Relaxed structures from a DFT study of the gas-phase addition MoO2I2 + CH3OH → MoO(CH3O)(OH)I2

They can include metastable forms and fragments. Learned potentials proposed many of the starting structures.

A free molecule (1 C, 4 H, 2 I, 1 Mo and 3 O atoms, singlet), relaxed in ωB97X-D3(BJ):
11
pbc="F F F"
Mo -0.112 -1.053 0.475
C 0.961 1.408 -0.978
H 0.804 2.129 -0.158
H 0.144 1.499 -1.713
H 1.93 1.59 -1.463
O 0.959 0.103 -0.449
I 0.142 0.655 2.501
I -1.64 -1.053 -1.705
O -1.614 -1.691 1.369
H -2.443 -1.225 1.528
O 0.869 -2.363 0.593

The reactants' complex (1 C, 4 H, 2 I, 1 Mo and 3 O atoms, singlet), relaxed in ωB97X-D3(BJ):
11
pbc="F F F"
Mo 0.024 -1.457 0.799
I -0.964 -2.629 -1.347
I 2.464 -0.604 1.19
O -1.085 -0.476 1.55
O 0.094 -2.818 1.746
C -0.034 1.653 -0.457
H 0.128 2.315 -1.321
H -1.034 1.813 -0.026
H 0.728 1.856 0.305
O 0.135 0.282 -0.853
H -0.456 0.065 -1.587
